Relaxed surfaces of La2Sc2O5 (Imma)

Miller indices refer to the conventional cell with roughly a = 5.7 Å, b = 16.2 Å, c = 5.8 Å. A slab's termination, or an adsorbate's site, needn't be the most stable one. Unless it was free, the lattice is the bulk crystal's, which may come from another functional.

A (031) slab (24 La, 60 O and 24 Sc atoms), relaxed in r2SCAN with the first 38 atoms held:
108
Lattice="11.3572 0 0 2.8393 11.7759 0 0 0 27.3884" pbc="T T F"
Sc 5.679 4.193 11.736
Sc 11.357 4.193 11.736
La 5.679 7.656 12.16
La 11.357 7.656 12.16
O 1.42 5.585 12.348
O 4.259 5.585 12.348
O 7.098 5.585 12.348
O 9.938 5.585 12.348
O 2.839 8.06 12.583
O 8.518 8.06 12.583
Sc 5.679 11.049 12.64
Sc 11.357 11.049 12.64
La 2.839 2.756 13.204
La 8.518 2.756 13.204
O 5.679 3.206 13.578
O 11.357 3.206 13.578
O 1.42 0.402 13.694
O 4.259 0.402 13.694
O 7.098 0.402 13.694
O 9.938 0.402 13.694
Sc 2.839 6.29 13.694
Sc 8.518 6.29 13.694
O 5.679 9.375 13.81
O 11.357 9.375 13.81
La 2.839 9.824 14.184
La 8.518 9.824 14.184
Sc 5.679 1.531 14.748
Sc 11.357 1.531 14.748
O 2.839 4.52 14.805
O 8.518 4.52 14.805
O 4.259 6.995 15.041
O 7.098 6.995 15.041
O 9.938 6.995 15.041
O 12.777 6.995 15.041
La 5.679 4.924 15.229
La 11.357 4.924 15.229
Sc 5.679 8.387 15.652
Sc 11.357 8.387 15.652
La 11.665 3.537 8.136
Sc 2.917 11.738 8.075
La 6.076 3.045 8.38
O 1.735 0.812 8.599
O 7.36 1.091 8.718
O 10.463 1.593 8.731
O 2.418 3.868 8.711
O 8.291 3.876 8.731
Sc 5.645 7.003 8.918
Sc 11.386 6.972 8.886
O 4.567 1.428 8.959
La 6.352 10.959 9.028
La 10.959 10.761 9.24
O 8.569 10.541 9.494
O 13.608 10.626 9.481
O 5.607 5.118 9.577
Sc 8.722 2.175 9.729
O 11.231 5.152 9.729
Sc 2.846 2.175 9.795
O 7.105 7.594 10.037
O 9.967 7.692 9.996
O 4.234 7.565 10.091
O 12.794 7.587 10.051
La 8.552 5.527 10.32
La 2.901 5.528 10.372
Sc 2.817 9.026 10.66
Sc 8.513 8.968 10.757
O 8.779 0.469 11.01
O 6.957 2.794 10.967
O 3.154 0.488 11.051
O 1.266 2.695 11.096
La 5.64 0.738 11.199
O 9.769 3.044 11.243
O 4.031 3.16 11.157
La 11.247 0.706 11.297
La 2.95 0.099 16.091
O 7.267 9.536 16.145
La 8.557 0.066 16.189
O 13.005 9.42 16.231
O 11.043 0.317 16.337
O 4.413 9.885 16.293
O 5.417 0.335 16.378
O 10.078 9.786 16.422
Sc 8.523 3.612 16.632
Sc 2.862 3.554 16.728
La 2.778 7.052 17.016
La 8.484 7.053 17.069
O 1.445 5.015 17.297
O 4.242 4.993 17.338
O 7.069 4.888 17.392
O 9.931 4.986 17.352
Sc 2.832 10.406 17.593
O 5.805 7.428 17.659
Sc 8.314 10.405 17.659
O 11.429 7.462 17.812
O 3.428 1.954 17.908
O 8.467 2.039 17.895
La 6.076 1.819 18.148
La 10.683 1.621 18.36
O 12.469 11.152 18.429
Sc 5.65 5.608 18.503
Sc 11.391 5.577 18.47
O 3.26 8.712 18.678
O 8.745 8.704 18.658
O 6.573 10.987 18.658
O 9.676 11.489 18.67
O 3.944 11.768 18.789
La 10.96 9.535 19.008
Sc 2.761 0.842 19.313
La 5.371 9.043 19.252

A (161) slab (20 La, 50 O and 20 Sc atoms), relaxed in r2SCAN with the first 33 atoms held:
90
Lattice="8.0726 0 0 -0.1252 14.5331 0 0 0 27.5186" pbc="T T F"
O 3.614 2.559 11.868
O 5.971 7.003 11.946
La 5.985 9.514 12.141
La 1.879 9.571 12.103
O 8.01 4.766 12.224
O 0.339 1.932 12.284
O 1.893 12.311 12.643
Sc 7.869 12.375 12.601
Sc 3.989 12.246 12.686
O 3.572 8.156 13.002
La 5.999 0.574 13.145
O 3.974 5.322 13.062
La 2.032 0.517 13.183
O 6.013 3.085 13.34
O 0.297 7.529 13.419
Sc 3.995 3.363 13.759
Sc 8.031 3.363 13.759
O 7.968 10.629 13.759
O 7.567 13.729 14.1
O 1.976 3.641 14.178
La 5.957 6.209 14.336
La 1.99 6.151 14.374
O 4.015 1.403 14.456
O 4.292 13.102 14.516
Sc 3.875 9.012 14.833
Sc -0.005 8.884 14.918
O 5.971 8.948 14.875
O 7.651 4.794 15.234
O 8.052 1.959 15.294
La 1.879 11.744 15.377
La 5.985 11.687 15.415
O 1.893 14.255 15.572
O 4.375 4.166 15.651
O 7.827 8.327 8.092
La 5.892 7.046 8.731
La 1.686 7.445 8.85
O 3.818 12.275 9.052
O 7.897 13.994 9.063
O 1.9 9.828 9.299
Sc 7.886 9.928 9.305
O 5.949 10.392 9.331
Sc 3.929 10.272 9.396
O 7.634 5.982 9.653
O 0.077 3.07 9.781
O 4.097 8.122 9.818
La 6.038 12.869 9.789
La 1.746 12.933 9.863
O 4.613 5.31 10.018
Sc -0.002 1.124 10.276
Sc 4.001 1.162 10.574
O 5.992 1.267 10.562
O -0.063 11.564 10.681
La 1.778 3.949 10.879
La 6.21 3.877 10.872
O 7.942 8.726 10.899
O 1.949 6.515 11.043
O 3.925 10.639 11.367
Sc 3.998 6.676 11.453
Sc 7.958 6.727 11.537
O 3.898 14.138 11.759
O 3.988 7.14 15.835
Sc 0.018 0.002 15.973
Sc 3.887 14.512 16.015
O 3.895 10.604 16.156
O 6.051 0.17 16.39
La 1.919 2.91 16.522
La 6.084 2.747 16.554
O -0.073 12.553 16.626
O 1.98 5.453 16.841
O 7.967 9.716 16.83
Sc 3.999 5.509 17.041
Sc 7.986 5.627 17.201
O 3.709 1.527 17.464
La 6.079 8.349 17.587
O 3.792 13.114 17.642
La 1.805 8.396 17.713
O 8.01 3.635 17.843
O 0.372 0.853 17.91
Sc 3.919 10.945 18.122
Sc -0.094 11.344 18.218
O 5.932 11.292 18.164
O 1.892 10.977 18.296
O -0.058 7.254 18.408
O 4.005 8.95 18.467
La 5.977 13.878 18.687
La 1.897 13.937 18.877
O 6.061 1.798 19.177
Sc 8.027 2.276 19.214
Sc 4.08 2.2 19.271
O -0.098 12.944 19.451

A (112) slab (20 La, 50 O and 20 Sc atoms), relaxed in r2SCAN with the first 30 atoms held:
90
Lattice="8.994 0 0 -3.5785 11.5143 0 0 0 28.0967" pbc="T T F"
La 0.85 9.397 11.958
Sc -0.037 2.76 12.324
O 4.46 2.76 12.324
La 4.49 7.637 12.691
O 7.601 1.282 12.877
O 2.214 6.616 13.036
Sc 3.519 1.032 13.053
O 1.597 1.724 13.114
La -0.992 5.985 13.309
O 5.543 10.233 13.435
O 5.356 5.139 13.589
Sc 3.567 10.896 13.589
O 5.169 0.044 13.743
La 2.71 4.292 13.869
O -0.496 3.661 14.142
O 0.12 8.553 14.064
Sc -1.801 9.245 14.124
O 3.11 8.995 14.3
La 6.222 2.641 14.487
Sc 1.755 7.518 14.853
O 6.252 7.518 14.853
La 0.867 0.88 15.219
O 0.4 6.04 15.406
Sc 5.312 5.79 15.582
O 3.39 6.482 15.643
O 4.007 11.374 15.564
La 0.8 10.743 15.837
O 1.92 3.477 15.964
Sc -0.056 4.14 16.117
O -1.845 9.897 16.117
Sc 5.453 2.8 7.966
O 3.447 8.088 8.079
La 1.195 7.996 8.396
O 7.23 2.416 8.532
O 1.017 3.108 8.464
Sc 0.057 1.349 8.568
La 4.516 6.224 8.743
O 1.789 10.241 8.899
O 1.842 0.495 8.999
O 1.593 5.858 9.049
O 6.834 6.316 9.06
Sc 0.052 11.155 9.19
O 4.508 11.232 9.342
La -0.552 4.561 9.44
O 4.811 3.741 9.523
Sc 3.601 9.477 9.634
O -0.664 9.289 9.814
La 2.579 2.681 10.017
Sc -1.807 7.742 10.431
O 2.23 8.094 10.548
O 5.311 8.612 10.521
O 0.067 1.77 10.585
La 6.504 1.052 10.687
O 3.727 0.238 11.101
O 3.989 5.837 11.05
Sc 1.866 6.153 11.069
O -0.189 6.669 11.202
La -2.747 10.922 11.183
O 7.315 3.955 11.535
O 1.375 4.168 11.595
Sc 5.338 4.391 11.557
O 3.186 10.418 11.585
O 7.013 4.908 16.316
La 4.376 9.021 16.427
O 5.37 1.48 16.567
Sc 3.572 2.472 16.588
O 1.458 8.518 16.645
O -0.539 2.292 16.774
La -1.03 7.341 16.94
O 2.421 0.826 17.183
Sc 7.171 0.831 17.379
La 2.767 5.671 17.859
Sc -1.85 10.512 18.084
O 2.731 10.665 18.144
O 8.925 0.038 18.273
O 0.495 4.509 18.257
La 6.005 4.038 18.455
O 0.071 10.151 18.456
O 3.469 2.862 18.608
Sc 1.68 8.899 18.646
La 1.065 2.257 18.725
O 3.669 8.227 18.704
O -1.798 6.211 19.028
O 0.989 7.053 19.027
O 6.507 1.764 19.147
Sc 5.41 7.244 19.169
La 4.515 0.714 19.329
O 4.484 5.516 19.328
Sc -0.109 5.663 19.751
La 4.316 10.421 19.988

A (111) slab (24 La, 60 O and 24 Sc atoms), relaxed in r2SCAN with the first 39 atoms held:
108
Lattice="8.0726 0 0 3.9946 16.5738 0 0 0 27.0602" pbc="T T F"
La 5.915 16.064 11.411
O 3.572 7.893 11.735
Sc 8.067 5.845 11.781
Sc 3.875 5.882 11.931
O 5.971 5.863 11.856
O 3.932 14.15 11.856
O 8.37 3.834 11.978
La 10.021 12.236 12.301
La 5.915 12.253 12.368
O 5.971 2.454 12.712
O 3.572 4.017 12.708
O 3.932 10.74 12.712
Sc 3.953 1.966 12.835
Sc 7.989 1.966 12.835
O 1.935 1.478 12.957
O 7.968 9.765 12.957
O 8.328 16.488 12.962
La 5.985 8.252 13.302
La 9.952 8.269 13.368
O 7.609 0.098 13.692
Sc 8.025 14.623 13.739
O 7.968 6.355 13.813
O 5.929 14.642 13.813
O 8.328 12.612 13.935
Sc 3.833 14.661 13.888
La 5.985 4.441 14.259
La 1.879 4.458 14.325
O 7.968 2.945 14.67
O 5.929 11.232 14.67
O 3.531 12.795 14.665
Sc 3.911 10.744 14.792
Sc 7.947 10.744 14.792
O 3.932 1.969 14.915
O 4.292 8.693 14.919
O 9.966 10.256 14.915
La 1.949 0.457 15.259
La 5.915 0.473 15.326
O 7.567 8.876 15.649
Sc 3.989 6.828 15.696
O 1.919 5.531 7.799
Sc 3.816 4.838 7.904
Sc 8.105 4.853 7.96
O 8.001 12.428 8.13
O 3.71 3.042 8.422
La 6.188 11.153 8.588
La 9.818 11.197 8.582
O 8.142 3.102 8.796
O 8.029 9.531 8.827
Sc 8.017 0.914 8.977
Sc 3.962 1.011 8.996
O 5.977 1.206 9.021
O 3.93 8.72 9.039
O 1.941 0.995 9.379
La 1.998 7.332 9.522
La 5.814 7.304 9.54
O 3.84 15.598 9.53
O 7.787 5.827 9.592
O 4.003 5.662 9.739
Sc 3.979 13.671 9.825
Sc 7.962 13.668 9.799
O 8.044 15.706 9.857
O 10.006 13.208 10.004
O 4.448 11.63 10.086
La 2.017 3.246 10.375
La 6.115 3.169 10.364
O 10.014 10.225 10.735
O 4.046 1.903 10.804
O 7.541 11.743 10.755
Sc 7.999 9.718 10.922
Sc 3.955 9.773 10.853
O 7.811 1.285 10.953
O 5.975 9.212 10.97
La 10.011 16.006 11.247
O 8.551 7.77 11.317
O 7.996 15.335 15.733
Sc 7.866 6.848 15.809
O 4.247 4.782 15.863
O 1.897 6.659 15.856
La 9.816 13.308 16.232
La 5.923 13.165 16.389
O 7.483 4.971 16.472
O 8.121 11.546 16.638
Sc 7.937 2.989 16.736
O 1.885 3.471 16.747
Sc 3.896 2.935 16.755
O 0.323 0.956 16.896
O 5.916 2.519 16.864
O 3.826 10.645 16.987
La 9.667 9.491 17.306
La 5.926 9.255 17.351
O 3.513 1.135 17.712
O 3.749 13.572 17.655
Sc 3.86 15.632 17.713
O 9.932 16.105 17.713
O 4.007 6.991 17.798
Sc 7.856 15.622 17.789
La 2.206 5.462 18.043
O 7.876 13.688 18.008
La 5.825 5.386 18.061
O 7.763 9.736 18.535
O 5.819 11.681 18.508
O 3.999 4.036 18.597
Sc 3.811 11.861 18.574
Sc 7.89 11.743 18.681
O 9.956 11.401 18.827
O 7.798 2.96 18.858
La 1.637 1.547 19.039
La 5.92 1.582 19.011

A (141) slab (16 La, 40 O and 16 Sc atoms), relaxed in r2SCAN with the first 29 atoms held:
72
Lattice="8.0726 0 0 3.9529 11.3913 0 0 0 26.7733" pbc="T T F"
O 10.049 8.176 11.735
Sc 3.958 2.89 12.037
La 10.035 5.676 12.036
La 6.041 0.044 12.099
O 6.054 2.836 12.092
Sc 8.151 2.781 12.146
La 6.068 5.628 12.084
Sc 3.995 8.531 12.092
Sc 8.031 8.531 12.092
La 6.027 11.386 12.148
O 6.013 8.886 12.448
O 3.656 4.512 13.242
O 8.052 6.746 13.159
O 3.614 10.223 13.258
O 4.057 1.405 13.516
O 8.453 3.979 13.773
O 8.411 9.69 13.789
O 4.015 7.456 13.872
O 6.054 5.316 14.583
Sc 8.036 0.03 14.885
La 2.074 2.767 14.932
La 6.041 2.816 14.884
Sc 4.036 5.671 14.939
Sc 8.073 5.671 14.939
La 5.999 8.575 14.947
O 6.013 11.367 14.939
La 10.105 8.526 14.995
Sc 8.109 11.312 14.994
O 10.091 6.026 15.296
O 4.01 3.868 8.243
O 4.015 7.639 8.231
O 8.11 9.33 8.443
O 8.07 2.184 8.605
Sc 4.046 5.773 9.072
O 5.984 11.304 9.118
La 5.879 2.868 9.218
La 2.166 2.95 9.2
La 10.187 8.539 9.25
La 5.885 8.633 9.173
O 6.085 0.065 9.272
Sc 8.11 0.297 9.326
Sc 8.022 11.146 9.265
Sc 8.011 5.748 9.398
O 10.023 5.87 9.364
O 3.958 1.719 10.285
O 3.986 9.687 10.28
O 7.505 7.276 10.453
O 8.07 4.454 10.863
O 4.376 6.817 10.933
O 8.023 10.368 11.107
O 8.171 0.983 11.182
O 8.044 1.835 15.883
O 4.046 3.849 15.924
O 7.667 7.351 16.169
O 3.954 9.78 16.209
O 4.503 6.941 16.594
O 4.102 1.138 16.707
O 8.052 4.562 16.796
Sc 8.098 2.577 17.739
Sc 4.059 3.037 17.747
La 2.007 5.618 17.715
O 10.106 8.214 17.713
Sc 4.045 8.486 17.671
La 5.97 0.021 17.82
O 2.039 2.868 17.752
La 6.131 5.603 17.788
La 6.165 11.354 17.78
O 6.071 2.786 17.882
Sc 8.062 8.59 17.866
O 8.155 0.688 18.468
O 4.027 4.879 18.563
O 8.084 10.432 18.759

A (211) slab (20 La, 50 O and 20 Sc atoms), relaxed in r2SCAN with the first 31 atoms held:
90
Lattice="8.994 0 0 3.5411 11.5842 0 0 0 27.9076" pbc="T T F"
La 8.137 5.174 11.933
O 7.658 0.038 12.14
O 4.931 5.83 12.14
Sc 3.575 0.342 12.17
O 5.225 1.54 12.297
La 2.655 6.827 12.547
Sc 7.201 1.94 12.847
La 6.295 8.637 13.147
O 9.178 2.34 13.397
Sc 1.834 3.538 13.523
O 6.745 3.842 13.554
O 4.019 9.634 13.554
La 9.806 10.29 13.761
O 3.755 4.021 14.022
Sc 5.39 5.321 14.104
O 9.887 5.321 14.104
O 7.16 11.113 14.104
O 7.025 6.62 14.185
La 0.973 0.352 14.446
O 6.761 1.008 14.653
O 4.035 6.8 14.653
Sc 8.946 7.104 14.684
O 10.596 8.302 14.81
La 4.485 2.005 15.061
Sc 3.579 8.702 15.36
La 8.125 3.815 15.66
O 5.555 9.102 15.911
Sc 7.205 10.3 16.037
O 5.849 4.812 16.067
O 12.116 10.604 16.067
La 2.642 5.468 16.275
Sc 0.139 0.052 7.979
O 2.056 0.299 8.379
La 7.979 6.665 8.518
Sc 3.594 1.644 8.586
O 5.989 7.834 8.594
O 8.152 1.529 8.71
La 11.287 8.307 8.885
O 5.421 2.199 9.24
Sc 7.191 3.303 9.16
O 8.844 4.539 9.235
O 8.946 8.942 9.155
O 2.678 3.196 9.354
La 6.443 9.868 9.508
O 12.137 10.519 9.51
Sc 1.784 5.043 9.615
O 6.156 4.987 9.646
O 3.287 6.423 9.933
La 6.366 0.178 10.081
Sc 5.298 6.754 10.254
La 0.957 1.952 10.692
O 7.605 2.835 11.05
O 7.312 7.21 10.981
Sc 8.978 8.363 11.148
O 4.965 8.682 11.075
La 4.46 3.553 11.21
O 10.937 8.863 11.481
O 1.735 4.374 11.608
Sc 3.6 10.129 11.579
O 8.049 10.14 11.635
O 5.182 11.471 11.686
Sc 7.221 0.537 16.593
O 9.229 6.022 16.636
O 9.102 10.796 16.609
O 8.906 1.764 16.671
O 2.837 0.474 16.791
O 5.866 2.053 16.988
La 6.236 7.079 16.965
O 3.26 7.638 17.125
Sc 1.772 2.209 17.352
O 3.441 3.409 17.497
La 9.794 8.786 17.82
Sc 5.503 3.894 17.903
O 7.513 4.224 18.149
La 4.123 10.493 18.333
Sc 9.072 5.487 18.599
O 7.419 0.34 18.661
La 4.728 0.634 18.707
O 4.641 5.596 18.678
O 9.984 3.553 18.827
O 8.016 7.251 18.79
O 5.387 8.505 18.971
O 1.961 6.08 19.129
Sc 3.586 7.349 19.08
O 11.64 9.122 19.252
O 8.294 9.995 19.345
La 7.944 2.359 19.482
O 5.396 2.715 19.632
La 3.052 4.048 19.81
Sc 7.12 8.559 19.892

A (211) slab (20 La, 50 O and 20 Sc atoms), relaxed in r2SCAN with the first 32 atoms held:
90
Lattice="8.994 0 0 3.5411 11.5842 0 0 0 28.6146" pbc="T T F"
O 5.225 1.54 11.997
La 2.655 6.827 12.247
Sc 7.201 1.94 12.547
La 6.295 8.637 12.847
O 9.178 2.34 13.098
Sc 1.834 3.538 13.224
O 6.745 3.842 13.254
O 4.019 9.634 13.254
La 9.806 10.29 13.461
O 3.755 4.021 13.722
Sc 5.39 5.321 13.804
O 9.887 5.321 13.804
O 7.16 11.113 13.804
O 7.025 6.62 13.885
La 0.973 0.352 14.146
O 6.761 1.008 14.354
O 4.035 6.8 14.354
Sc 8.946 7.104 14.384
O 10.596 8.302 14.51
La 4.485 2.005 14.761
Sc 3.579 8.702 15.061
La 8.125 3.815 15.36
O 5.555 9.102 15.611
Sc 7.205 10.3 15.737
O 5.849 4.812 15.768
O 12.116 10.604 15.768
La 2.642 5.468 15.975
O 9.126 10.783 16.236
O 2.723 0.499 16.317
Sc 7.22 0.499 16.317
O 8.991 6.291 16.317
O 8.855 1.798 16.399
La 7.732 6.779 8.035
Sc 3.676 1.817 8.195
O 5.649 7.893 8.27
O 2.083 0.668 8.373
O 5.668 2.055 8.533
La 2.771 8.455 8.66
Sc 7.097 3.474 8.782
O 9.856 7.099 8.848
O 2.794 3.384 9.046
La 6.123 10.165 9.181
O 8.808 4.556 9.309
O 12.111 10.617 9.317
Sc 1.729 5.162 9.374
O 6.031 4.902 9.508
La 6.359 0.225 9.844
O 3.296 6.434 9.766
Sc 5.302 6.787 10.021
La 1.059 1.887 10.158
O 7.607 2.433 10.512
O 7.351 7.158 10.496
Sc 8.992 8.38 10.581
O 4.878 8.664 10.791
La 4.38 3.618 10.989
O 10.936 8.798 11.061
O 8.081 10.135 11.244
O 1.84 4.525 11.341
Sc 3.555 10.177 11.305
O 5.231 11.428 11.316
La 8.096 5.165 11.613
Sc 3.591 0.352 11.888
O 4.972 5.867 11.872
O 11.174 11.551 11.939
La 6.382 7.046 16.742
O 5.84 1.994 16.752
O 3.178 7.821 16.879
Sc 1.711 2.273 17.052
O 3.394 3.452 17.102
La 9.857 8.699 17.312
Sc 5.506 3.887 17.6
La 4.448 10.351 17.798
O 7.477 4.286 17.875
O 7.477 0.083 18.329
Sc 9.069 5.478 18.25
O 4.669 5.621 18.305
La 4.572 0.634 18.352
O 1.989 6.056 18.54
O 8.167 7.35 18.62
O 5.43 8.366 18.679
O 9.933 3.528 18.782
Sc 3.623 7.319 18.803
La 7.954 2.203 19.328
O 5.112 2.744 19.307
O 11.776 9.157 19.254
Sc 7.245 8.906 19.376
La 3.071 4.014 19.518
O 8.836 10.183 19.495
Sc 10.714 10.658 20.061
O 7.561 0.745 20.912

A (001) slab (16 La, 40 O and 16 Sc atoms), relaxed in r2SCAN with the first 30 atoms held:
72
Lattice="5.6786 0 0 0 16.0749 0 0 0 27.1152" pbc="T T F"
O 2.839 10.058 11.588
O 2.839 14.055 11.588
Sc 2.839 12.056 12.013
Sc 2.839 0 12.123
La 0 2.054 12.074
La 0 5.983 12.074
Sc 2.839 8.037 12.123
Sc 2.839 4.019 12.233
La 0 10.091 12.172
La 0 14.021 12.172
O 2.839 2.02 12.658
O 2.839 6.017 12.658
O 1.42 8.54 13.558
O 4.259 8.54 13.558
O 1.42 12.056 13.558
O 4.259 12.056 13.558
O 1.42 15.572 13.558
O 4.259 15.572 13.558
O 0 2.02 14.457
O 0 6.017 14.457
Sc 0 4.019 14.882
La 2.839 10.091 14.943
La 2.839 14.021 14.943
Sc 0 0 14.992
La 2.839 2.054 15.041
La 2.839 5.983 15.041
Sc 0 8.037 14.992
Sc 0 12.056 15.102
O 0 10.058 15.527
O 0 14.055 15.527
O 3.588 0.032 8.342
O 3.588 8.006 8.342
O 3.724 12.056 8.409
O 0.328 2.055 8.799
O 0.328 5.982 8.799
Sc 5.644 4.019 9.165
La 2.818 10.081 9.203
La 2.818 14.031 9.203
Sc 5.417 0.108 9.254
La 2.701 1.928 9.31
La 2.701 6.11 9.31
Sc 5.417 7.93 9.254
Sc 5.47 12.056 9.357
O 5.534 9.975 9.602
O 5.534 14.137 9.602
O 1.425 0.319 10.607
O 4.217 4.019 10.628
O 1.425 7.719 10.607
O 4.33 0.605 10.828
O 1.317 4.019 10.777
O 4.33 7.432 10.828
O 1.491 0.605 16.288
O 4.156 4.019 16.338
O 1.491 7.432 16.288
O 4.265 0.319 16.508
O 1.378 4.019 16.487
O 4.265 7.719 16.508
O 2.694 9.975 17.513
O 2.694 14.137 17.513
La 5.541 1.928 17.806
La 5.541 6.11 17.806
Sc 2.631 12.056 17.758
Sc 2.578 0.108 17.861
Sc 2.578 7.93 17.861
La 5.658 10.081 17.912
La 5.658 14.031 17.912
Sc 2.804 4.019 17.95
O 3.168 2.055 18.316
O 3.168 5.982 18.316
O 0.885 12.056 18.707
O 0.748 0.032 18.773
O 0.748 8.006 18.773

A (111) slab (24 La, 60 O and 24 Sc atoms), relaxed in r2SCAN with the first 41 atoms held:
108
Lattice="8.0726 0 0 3.9946 16.5738 0 0 0 27.3882" pbc="T T F"
O 3.974 1.962 11.739
O 10.007 10.249 11.739
O 7.609 11.812 11.735
Sc 3.953 9.761 11.861
Sc 7.989 9.761 11.861
O 8.01 0.987 11.984
O 8.37 7.71 11.988
O 5.971 9.273 11.984
La 10.021 16.048 12.328
La 5.915 16.064 12.395
O 3.572 7.893 12.719
Sc 8.067 5.845 12.765
O 5.971 5.863 12.84
O 3.932 14.15 12.84
Sc 3.875 5.882 12.915
O 8.37 3.834 12.962
La 10.021 12.236 13.285
La 5.915 12.253 13.352
O 5.971 2.454 13.696
O 3.572 4.017 13.692
O 3.932 10.74 13.696
Sc 3.953 1.966 13.819
Sc 7.989 1.966 13.819
O 1.935 1.478 13.941
O 7.968 9.765 13.941
O 8.328 16.488 13.946
La 5.985 8.252 14.286
La 9.952 8.269 14.352
O 7.609 0.098 14.676
Sc 8.025 14.623 14.722
O 7.968 6.355 14.797
O 5.929 14.642 14.797
O 8.328 12.612 14.919
Sc 3.833 14.661 14.872
La 5.985 4.441 15.243
La 1.879 4.458 15.309
O 3.531 12.795 15.649
O 7.968 2.945 15.654
O 5.929 11.232 15.654
Sc 3.911 10.744 15.776
Sc 7.947 10.744 15.776
O 6.088 9.124 7.933
Sc 4.028 8.782 7.993
O 10.004 8.909 7.983
Sc 8.013 8.654 8.12
O 8.053 16.374 8.129
O 3.982 10.803 8.174
O 4.359 6.779 8.46
La 9.758 15.085 8.746
La 6.147 15.226 8.674
Sc 3.915 4.902 8.928
O 7.829 13.425 8.911
O 7.903 6.924 9.032
Sc 8.044 4.875 9.079
La 5.955 11.293 9.217
O 4.449 3.057 9.35
O 1.936 4.937 9.258
La 10.223 11.076 9.406
O 8.027 9.864 9.697
Sc 4.027 1.112 9.758
O 1.954 0.954 9.883
O 4.053 15.483 9.894
O 6.017 0.57 10.031
Sc 8.007 1.033 10
O 7.866 3.072 9.955
O 3.874 8.846 10.038
La 2.031 7.226 10.37
La 5.862 7.3 10.387
O 10.007 13.613 10.837
Sc 4.015 13.674 10.84
O 3.987 5.41 10.919
O 7.839 15.697 10.854
O 4.318 11.657 10.971
Sc 7.896 13.645 10.967
La 2.01 3.415 11.317
La 5.883 3.437 11.369
O 4.019 2.046 15.88
O 4.35 8.712 15.883
O 9.979 10.188 15.897
La 1.999 0.504 16.283
La 5.929 0.488 16.345
O 7.436 8.858 16.545
O 3.935 4.829 16.672
Sc 3.979 6.821 16.669
O 1.877 7.067 16.735
Sc 7.866 6.89 16.793
O 7.865 15.15 16.764
La 5.866 13.115 17.285
La 9.984 13.201 17.356
O 1.903 3.341 17.629
O 7.917 5.063 17.627
O 8.031 11.703 17.64
O 8.062 0.852 17.685
Sc 7.994 2.888 17.694
Sc 3.923 2.943 17.821
O 5.974 3.167 17.757
O 3.882 10.645 17.877
La 5.703 9.17 18.112
La 10.116 9.241 18.079
O 3.583 0.973 18.247
O 3.973 13.601 18.476
O 9.951 15.491 18.488
O 3.818 7.74 18.582
Sc 3.893 15.561 18.636
Sc 7.966 15.762 18.675
La 2.017 5.375 18.93
La 6.005 5.192 19.11
O 3.923 4.327 19.434

A (101) slab (12 La, 30 O and 12 Sc atoms), relaxed in r2SCAN with the first 18 atoms held:
54
Lattice="8.0726 0 0 -4.0363 8.0375 0 0 0 26.1411" pbc="T T F"
O 0.063 0.503 11.89
La 2.046 2.054 11.856
La 6.152 2.054 11.925
O 0.063 4.019 11.89
La -1.921 5.983 11.925
La 2.046 5.983 11.856
O 0.063 7.535 11.89
O 3.739 2.02 13.532
O 3.739 6.017 13.532
Sc 4.042 4.019 13.831
Sc 0.083 0 13.909
Sc 4.12 0 13.909
O 6.138 0.503 13.909
O -1.935 4.019 13.909
O -1.935 7.535 13.909
Sc 0.161 4.019 13.986
O 0.464 2.02 14.285
O 0.464 6.017 14.285
O 4.027 0.734 7.797
O 4.027 7.304 7.797
La 5.884 2.146 7.926
O 3.998 4.019 7.884
La -2.188 5.892 7.926
La 2.226 2.149 8.049
La 2.226 5.889 8.049
O -0.327 2.021 9.383
O -0.327 6.016 9.383
Sc 0.036 0.02 9.827
O 2.051 0.504 9.788
Sc -0.11 4.019 9.809
O 2.036 4.019 9.828
O 2.051 7.534 9.788
Sc 0.036 8.017 9.827
Sc 4.193 4.019 10.048
O 4.45 2.003 10.209
O 4.45 6.034 10.209
O 4.098 0.364 15.909
O 4.1 4.019 15.876
O 4.098 7.673 15.909
La 6.133 1.89 16.054
La 2.143 1.991 16.067
La 2.143 6.046 16.067
La -1.94 6.147 16.054
O -0.035 2.043 17.511
O -0.035 5.995 17.511
O 2.076 4.019 17.633
O 2.132 0.188 17.718
O 2.132 7.849 17.718
Sc 4.152 0.058 17.905
Sc 0.141 4.019 17.906
Sc 4.055 4.019 17.888
Sc -3.921 7.979 17.905
O 4.496 2.086 17.962
O 4.496 5.951 17.962
